Relaxed structures from a DFT study of interstitial B at the 90° Shockley partial in Si (Fd-3m)

They can include metastable forms and reference structures, such as a clean host or a free molecule. Learned potentials proposed many of the starting structures, and made any amorphous part.

The host after the guest has left (Si576), relaxed in r2SCAN:
576
Lattice="18.8602 -18.9094 0.0129 21.0645 18.9094 -0.0214 0 0 15.3992" pbc="T T T"
Si 23.915 -12.16 0.009
Si 23.896 -9.818 0.012
Si 19.478 -9.061 0.008
Si 19.518 -6.7 0.015
Si 26.129 -6.7 0.019
Si 15.07 -5.904 0.003
Si 21.747 -5.904 0.02
Si 28.34 -5.948 0.043
Si 15.172 -3.536 0.006
Si 21.855 -3.547 0.029
Si 17.448 -2.763 0.014
Si 24.085 -2.746 0.036
Si 17.742 -0.412 0.024
Si 24.315 -0.393 0.047
Si 19.982 0.394 0.016
Si 20.251 2.745 0.02
Si 26.935 2.743 0.043
Si 13.74 2.891 0.02
Si 22.496 3.548 0.028
Si 15.951 3.596 0.015
Si 16.014 5.93 0.013
Si 22.608 5.906 0.014
Si 29.319 5.86 0.039
Si 18.224 6.702 0.008
Si 24.849 6.691 0.02
Si 18.249 9.047 0
Si 11.641 9.059 -0.003
Si 24.885 9.055 0.002
Si 13.853 9.799 0.03
Si 20.454 9.847 -0.007
Si 27.121 9.837 0.008
Si 27.101 12.21 -0.012
Si 28.395 -3.609 0.075
Si 30.604 -2.905 0.146
Si 3.342 -0.397 0.056
Si 7.626 0.428 0.058
Si 26.549 0.404 0.054
Si 29.24 3.48 0.084
Si 13.84 12.126 0.063
Si 13.351 0.608 0.268
Si 30.967 -0.629 0.601
Si 11.134 0.613 1.254
Si 33.237 -0.596 1.526
Si 11.724 -3.427 1.8
Si 37.617 0.383 1.788
Si 10.572 2.865 1.759
Si 21.022 18.499 1.85
Si 16.284 -16.162 1.889
Si 18.493 -15.357 1.91
Si 18.403 -12.999 1.917
Si 25.018 -12.958 1.92
Si 13.877 -12.271 1.914
Si 20.613 -12.205 1.925
Si 13.884 -9.875 1.915
Si 20.589 -9.848 1.93
Si 27.183 -9.818 1.914
Si 16.125 -9.072 1.93
Si 29.403 -9.1 1.935
Si 9.427 -9.045 1.929
Si 22.799 -9.045 1.938
Si 16.166 -6.695 1.939
Si 22.832 -6.694 1.945
Si 9.436 -6.639 1.918
Si 18.414 -5.914 1.943
Si 25.048 -5.911 1.944
Si 11.689 -5.828 1.861
Si 4.834 -3.531 1.928
Si 33.722 -2.875 1.864
Si 7.059 -2.704 1.943
Si 14.063 -2.705 1.911
Si 16.964 2.746 1.946
Si 4.067 2.762 1.916
Si 32.695 3.36 1.888
Si 19.189 3.539 1.949
Si 6.219 3.609 1.896
Si 12.706 3.725 1.925
Si 32.7 5.782 1.894
Si 19.294 5.894 1.935
Si 12.73 6.033 1.935
Si 14.949 6.722 1.94
Si 21.516 6.697 1.938
Si 8.336 6.769 1.864
Si 14.958 9.046 1.948
Si 28.255 9.047 1.939
Si 21.553 9.057 1.923
Si 17.153 9.836 1.922
Si 23.776 9.851 1.924
Si 17.121 12.179 1.907
Si 23.755 12.215 1.909
Si 19.307 12.991 1.897
Si 25.979 13.013 1.913
Si 19.206 15.344 1.872
Si 21.39 16.147 1.879
Si 29.403 -6.782 1.951
Si 31.598 -6.027 2.015
Si 18.521 -3.55 1.953
Si 25.137 -3.559 1.959
Si 20.772 -2.755 1.955
Si 27.35 -2.783 1.99
Si 14.534 -0.377 2.016
Si 21.001 -0.399 1.968
Si 27.535 -0.419 1.987
Si 4.476 0.417 1.974
Si 16.756 0.393 1.976
Si 23.242 0.409 1.964
Si 30.341 2.631 2.021
Si 23.581 2.755 1.961
Si 25.859 3.533 1.981
Si 25.961 5.899 1.952
Si 28.224 6.656 1.975
Si 31.573 -3.704 2.084
Si 6.789 -0.337 2.092
Si 29.745 0.322 2.336
Si 11.237 -0.344 3.462
Si 34.223 0.331 3.549
Si 10.663 -2.651 3.748
Si 36.54 -0.42 3.699
Si 9.461 3.685 3.693
Si 19.627 -16.149 3.833
Si 21.816 -15.344 3.849
Si 15.051 -13.02 3.833
Si 17.276 -12.22 3.843
Si 10.543 -9.876 3.849
Si 26.085 -9.069 3.847
Si 12.773 -9.038 3.834
Si 12.794 -6.637 3.817
Si 34.806 -3.6 3.817
Si 8.313 -3.388 3.841
Si 3.652 -2.76 3.837
Si 3.311 -0.403 3.827
Si 1.067 0.401 3.775
Si 33.965 2.694 3.78
Si 13.679 2.779 3.833
Si 7.287 2.895 3.848
Si 36.19 3.522 3.796
Si 9.444 6.01 3.766
Si 31.598 6.627 3.834
Si 18.239 9.028 3.841
Si 20.443 9.839 3.843
Si 20.414 12.196 3.822
Si 27.145 12.261 3.837
Si 16.017 12.961 3.828
Si 22.618 12.991 3.826
Si 22.517 15.348 3.806
Si 18.101 16.147 3.791
Si 21.723 -12.994 3.85
Si 23.916 -12.195 3.853
Si 17.257 -9.854 3.85
Si 23.885 -9.851 3.859
Si 19.484 -9.064 3.856
Si 19.523 -6.704 3.863
Si 26.093 -6.741 3.867
Si 28.307 -6.038 3.87
Si 15.057 -5.876 3.863
Si 21.747 -5.906 3.87
Si 8.324 -5.803 3.852
Si 28.325 -3.73 3.892
Si 21.854 -3.551 3.877
Si 15.133 -3.498 3.874
Si 24.079 -2.758 3.884
Si 17.428 -2.749 3.882
Si 24.28 -0.402 3.89
Si 13.434 0.421 3.908
Si 19.98 0.394 3.928
Si 26.493 0.376 3.893
Si 20.259 2.745 3.88
Si 26.965 2.707 3.911
Si 15.899 3.541 3.866
Si 22.503 3.549 3.886
Si 29.344 5.824 3.911
Si 15.992 5.89 3.863
Si 22.617 5.911 3.866
Si 18.205 6.678 3.856
Si 24.859 6.702 3.871
Si 11.638 6.77 3.857
Si 11.637 9.089 3.866
Si 24.903 9.074 3.851
Si 13.858 9.804 3.874
Si 27.144 9.872 3.855
Si 13.847 12.125 3.899
Si 30.464 -2.879 4.019
Si 17.716 -0.399 3.951
Si 29.305 3.423 3.978
Si 7.705 0.606 4.107
Si 29.892 -0.631 4.53
Si 9.905 0.608 5.117
Si 27.715 -0.606 5.615
Si 33.426 -0.431 5.599
Si 37.697 0.395 5.616
Si 10.438 2.853 5.626
Si 16.29 -16.158 5.744
Si 11.713 -3.438 5.735
Si 33.709 -2.795 5.73
Si 8.35 6.75 5.717
Si 17.126 12.152 5.735
Si 19.308 12.986 5.743
Si 19.22 15.344 5.717
Si 21.405 16.15 5.729
Si 21.101 18.511 5.686
Si 18.497 -15.358 5.762
Si 18.406 -12.999 5.772
Si 25.015 -12.942 5.793
Si 13.935 -12.21 5.762
Si 20.615 -12.208 5.779
Si 20.586 -9.852 5.785
Si 13.914 -9.833 5.758
Si 27.192 -9.825 5.768
Si 16.15 -9.05 5.774
Si 22.795 -9.057 5.785
Si 29.398 -9.063 5.802
Si 9.428 -9.049 5.777
Si 16.186 -6.683 5.778
Si 22.823 -6.711 5.796
Si 29.4 -6.74 5.816
Si 9.435 -6.647 5.774
Si 31.61 -6.014 5.831
Si 18.433 -5.907 5.789
Si 25.034 -5.938 5.796
Si 11.683 -5.835 5.756
Si 25.101 -3.602 5.813
Si 4.817 -3.542 5.757
Si 18.544 -3.548 5.796
Si 27.31 -2.891 5.808
Si 20.797 -2.751 5.809
Si 7.028 -2.706 5.754
Si 14.022 -2.7 5.823
Si 21.084 -0.402 5.838
Si 4.307 0.409 5.781
Si 16.947 2.74 5.797
Si 4.066 2.774 5.763
Si 23.599 2.754 5.812
Si 19.178 3.533 5.797
Si 25.872 3.53 5.82
Si 32.851 3.506 5.75
Si 6.224 3.632 5.79
Si 12.651 3.583 5.759
Si 12.696 5.929 5.769
Si 19.29 5.89 5.783
Si 25.968 5.897 5.798
Si 32.779 5.879 5.752
Si 14.913 6.681 5.784
Si 21.512 6.693 5.785
Si 28.225 6.664 5.811
Si 14.94 9.018 5.79
Si 21.551 9.053 5.768
Si 28.255 9.052 5.781
Si 17.144 9.81 5.76
Si 23.773 9.846 5.771
Si 23.748 12.209 5.751
Si 25.969 13.005 5.754
Si 31.591 -3.692 5.878
Si 6.519 -0.372 5.857
Si 16.589 0.399 5.872
Si 23.331 0.402 5.853
Si 30.628 2.684 5.876
Si 14.265 -0.339 5.958
Si 31.26 0.38 6.105
Si 9.806 -0.373 7.302
Si 34.556 0.375 7.471
Si 34.835 -3.65 7.616
Si 10.408 -2.681 7.589
Si 36.754 -0.414 7.579
Si 9.455 3.677 7.586
Si 9.434 6.001 7.645
Si 18.123 16.131 7.639
Si 19.631 -16.147 7.691
Si 21.82 -15.344 7.702
Si 15.068 -12.998 7.692
Si 21.733 -12.987 7.705
Si 17.29 -12.202 7.701
Si 23.918 -12.156 7.71
Si 10.549 -9.864 7.704
Si 17.264 -9.836 7.705
Si 23.901 -9.813 7.714
Si 12.786 -9.054 7.686
Si 19.491 -9.049 7.711
Si 26.109 -9.029 7.696
Si 12.818 -6.668 7.668
Si 19.531 -6.688 7.72
Si 26.139 -6.687 7.72
Si 8.259 -5.881 7.697
Si 15.076 -5.898 7.705
Si 21.762 -5.895 7.726
Si 28.353 -5.921 7.743
Si 8.184 -3.507 7.685
Si 15.177 -3.532 7.71
Si 21.878 -3.535 7.738
Si 3.681 -2.751 7.695
Si 17.454 -2.759 7.721
Si 24.12 -2.743 7.745
Si 3.353 -0.392 7.745
Si 17.756 -0.411 7.738
Si 24.523 -0.405 7.72
Si 26.878 0.332 7.682
Si 1.092 0.402 7.672
Si 20.003 0.393 7.741
Si 20.257 2.744 7.723
Si 27.038 2.7 7.705
Si 34.015 2.7 7.67
Si 7.329 2.793 7.692
Si 13.735 2.89 7.721
Si 22.502 3.544 7.729
Si 36.222 3.546 7.668
Si 15.945 3.597 7.715
Si 29.364 5.831 7.72
Si 16.01 5.931 7.711
Si 22.611 5.904 7.713
Si 31.61 6.644 7.682
Si 11.638 6.746 7.69
Si 18.22 6.702 7.702
Si 24.852 6.688 7.715
Si 18.249 9.045 7.687
Si 11.638 9.071 7.702
Si 24.887 9.054 7.699
Si 13.855 9.803 7.713
Si 20.453 9.849 7.689
Si 27.121 9.841 7.701
Si 13.846 12.129 7.729
Si 20.425 12.204 7.67
Si 27.1 12.214 7.684
Si 16.035 12.925 7.652
Si 22.631 13.001 7.675
Si 22.539 15.358 7.659
Si 28.412 -3.575 7.761
Si 30.633 -2.862 7.843
Si 7.617 0.429 7.753
Si 29.345 3.43 7.754
Si 13.341 0.607 7.968
Si 31.222 -0.613 8.258
Si 11.125 0.614 8.953
Si 33.429 -0.637 9.225
Si 11.721 -3.426 9.501
Si 37.751 0.407 9.522
Si 10.568 2.865 9.458
Si 16.313 -16.15 9.609
Si 18.514 -15.343 9.621
Si 18.417 -12.987 9.625
Si 25.02 -12.952 9.621
Si 13.897 -12.253 9.619
Si 20.626 -12.192 9.63
Si 13.895 -9.862 9.618
Si 20.603 -9.835 9.634
Si 27.188 -9.808 9.618
Si 16.135 -9.062 9.633
Si 29.402 -9.075 9.642
Si 9.428 -9.041 9.629
Si 22.813 -9.029 9.641
Si 16.175 -6.686 9.641
Si 22.857 -6.677 9.649
Si 9.435 -6.636 9.618
Si 18.425 -5.905 9.646
Si 11.688 -5.826 9.562
Si 4.832 -3.529 9.628
Si 33.797 -2.926 9.561
Si 7.056 -2.703 9.642
Si 14.059 -2.705 9.611
Si 23.392 0.391 9.645
Si 23.618 2.746 9.641
Si 4.068 2.766 9.618
Si 16.962 2.75 9.644
Si 32.747 3.393 9.6
Si 19.187 3.544 9.645
Si 25.9 3.505 9.633
Si 6.219 3.613 9.598
Si 12.702 3.726 9.624
Si 32.725 5.806 9.601
Si 19.292 5.899 9.631
Si 25.978 5.88 9.628
Si 12.728 6.033 9.634
Si 14.945 6.727 9.636
Si 21.514 6.7 9.633
Si 28.234 6.653 9.642
Si 8.338 6.776 9.566
Si 28.258 9.046 9.622
Si 14.956 9.052 9.639
Si 21.552 9.059 9.619
Si 17.158 9.824 9.61
Si 23.775 9.853 9.619
Si 17.135 12.16 9.585
Si 23.754 12.217 9.606
Si 19.318 12.981 9.594
Si 25.977 13.014 9.611
Si 19.226 15.331 9.567
Si 21.406 16.144 9.58
Si 21.108 18.505 9.568
Si 29.408 -6.748 9.662
Si 31.623 -6.052 9.691
Si 25.077 -5.885 9.651
Si 31.64 -3.741 9.741
Si 18.537 -3.542 9.657
Si 25.19 -3.53 9.671
Si 20.795 -2.747 9.66
Si 27.419 -2.749 9.702
Si 14.527 -0.376 9.713
Si 21.096 -0.399 9.66
Si 4.472 0.418 9.676
Si 16.745 0.396 9.674
Si 30.419 2.66 9.737
Si 27.809 -0.41 9.752
Si 6.786 -0.337 9.791
Si 30.093 0.322 10.046
Si 11.231 -0.344 11.161
Si 34.361 0.311 11.214
Si 10.659 -2.651 11.448
Si 36.637 -0.423 11.385
Si 9.46 3.684 11.393
Si 19.64 -16.143 11.545
Si 15.048 -13.028 11.54
Si 17.275 -12.221 11.549
Si 10.543 -9.873 11.55
Si 12.771 -9.037 11.535
Si 12.793 -6.636 11.518
Si 34.864 -3.679 11.497
Si 8.31 -3.387 11.541
Si 3.654 -2.763 11.543
Si 3.328 -0.403 11.546
Si 1.095 0.406 11.51
Si 33.96 2.655 11.498
Si 13.679 2.779 11.53
Si 7.287 2.894 11.549
Si 36.183 3.513 11.51
Si 9.444 6.008 11.465
Si 31.592 6.631 11.531
Si 24.864 6.694 11.55
Si 18.238 9.03 11.541
Si 24.904 9.069 11.54
Si 20.444 9.836 11.543
Si 27.143 9.868 11.544
Si 20.416 12.191 11.526
Si 27.143 12.259 11.532
Si 16.046 12.904 11.519
Si 22.62 12.988 11.528
Si 22.519 15.344 11.512
Si 18.131 16.134 11.488
Si 21.827 -15.335 11.555
Si 21.735 -12.981 11.554
Si 23.928 -12.176 11.556
Si 17.26 -9.854 11.553
Si 23.906 -9.827 11.562
Si 19.488 -9.059 11.558
Si 26.108 -9.032 11.552
Si 19.534 -6.698 11.564
Si 26.139 -6.691 11.575
Si 15.055 -5.875 11.562
Si 21.763 -5.893 11.571
Si 28.353 -5.941 11.592
Si 8.321 -5.802 11.551
Si 28.421 -3.601 11.626
Si 15.132 -3.498 11.572
Si 21.884 -3.537 11.58
Si 17.427 -2.747 11.577
Si 24.122 -2.735 11.591
Si 17.724 -0.398 11.632
Si 24.424 -0.389 11.608
Si 13.427 0.422 11.605
Si 19.996 0.395 11.591
Si 26.694 0.394 11.646
Si 20.266 2.747 11.567
Si 26.971 2.743 11.597
Si 15.896 3.547 11.563
Si 22.514 3.545 11.561
Si 29.271 3.48 11.64
Si 15.989 5.897 11.561
Si 22.62 5.909 11.554
Si 29.334 5.86 11.59
Si 18.204 6.681 11.555
Si 11.637 6.771 11.555
Si 11.637 9.09 11.564
Si 13.861 9.798 11.573
Si 13.857 12.117 11.596
Si 30.635 -2.901 11.695
Si 7.7 0.604 11.81
Si 31.054 -0.622 12.085
Si 9.902 0.607 12.818
Si 33.309 -0.623 13.041
Si 37.685 0.386 13.343
Si 10.439 2.851 13.325
Si 11.712 -3.438 13.433
Si 33.762 -2.903 13.396
Si 32.715 3.374 13.443
Si 32.709 5.791 13.446
Si 8.35 6.748 13.415
Si 19.31 12.981 13.449
Si 19.219 15.337 13.427
Si 21.403 16.145 13.437
Si 21.094 18.507 13.408
Si 16.285 -16.166 13.45
Si 18.494 -15.358 13.467
Si 18.406 -12.999 13.474
Si 25.017 -12.942 13.493
Si 13.882 -12.265 13.46
Si 20.618 -12.201 13.48
Si 13.887 -9.871 13.456
Si 20.595 -9.842 13.484
Si 27.192 -9.829 13.467
Si 16.129 -9.073 13.473
Si 29.396 -9.069 13.498
Si 9.423 -9.048 13.476
Si 22.807 -9.037 13.485
Si 16.174 -6.699 13.475
Si 22.848 -6.683 13.496
Si 29.402 -6.748 13.517
Si 9.432 -6.647 13.474
Si 31.619 -6.06 13.548
Si 18.422 -5.916 13.485
Si 25.066 -5.887 13.499
Si 11.681 -5.835 13.455
Si 18.537 -3.555 13.488
Si 4.817 -3.548 13.461
Si 25.172 -3.533 13.52
Si 20.789 -2.753 13.497
Si 27.399 -2.757 13.55
Si 7.027 -2.707 13.457
Si 14.021 -2.7 13.52
Si 21.067 -0.402 13.504
Si 4.313 0.409 13.498
Si 23.304 0.41 13.502
Si 16.95 2.743 13.491
Si 4.071 2.774 13.467
Si 23.584 2.761 13.501
Si 19.183 3.535 13.488
Si 25.849 3.549 13.508
Si 6.228 3.632 13.492
Si 12.653 3.58 13.457
Si 12.698 5.925 13.466
Si 19.291 5.893 13.48
Si 25.955 5.911 13.49
Si 14.913 6.684 13.487
Si 21.516 6.69 13.479
Si 28.211 6.678 13.504
Si 14.939 9.022 13.497
Si 21.552 9.049 13.468
Si 28.248 9.06 13.478
Si 17.147 9.803 13.47
Si 23.776 9.839 13.467
Si 17.129 12.142 13.453
Si 23.749 12.203 13.452
Si 25.97 12.998 13.456
Si 31.628 -3.754 13.602
Si 6.523 -0.373 13.568
Si 27.723 -0.41 13.626
Si 16.59 0.401 13.555
Si 30.38 2.644 13.584
Si 14.266 -0.338 13.65
Si 30.01 0.306 13.937
Si 9.813 -0.373 15.003
Si 34.282 0.303 15.056
Si 36.573 -0.427 15.223
Si 10.411 -2.682 15.289
Si 33.938 2.652 15.341
Si 9.458 3.675 15.285
Si 9.436 5.998 15.343
Si 18.098 16.136 15.339
Si 19.629 -16.151 15.39
Si 21.818 -15.348 15.401
Si 15.036 -13.03 15.385
Si 21.73 -12.991 15.403
Si 17.264 -12.222 15.395
Si 10.54 -9.878 15.399
Si 17.249 -9.854 15.401
Si 12.775 -9.065 15.383
Si 26.102 -9.039 15.392
Si 12.813 -6.676 15.365
Si 8.259 -5.882 15.398
Si 34.819 -3.653 15.35
Si 8.186 -3.509 15.385
Si 3.678 -2.755 15.398
Si 1.075 0.396 15.388
Si 7.333 2.791 15.392
Si 36.165 3.51 15.354
Si 31.581 6.624 15.378
Si 11.641 6.737 15.386
Si 20.423 12.202 15.377
Si 16.025 12.922 15.369
Si 22.63 12.996 15.378
Si 22.535 15.354 15.364
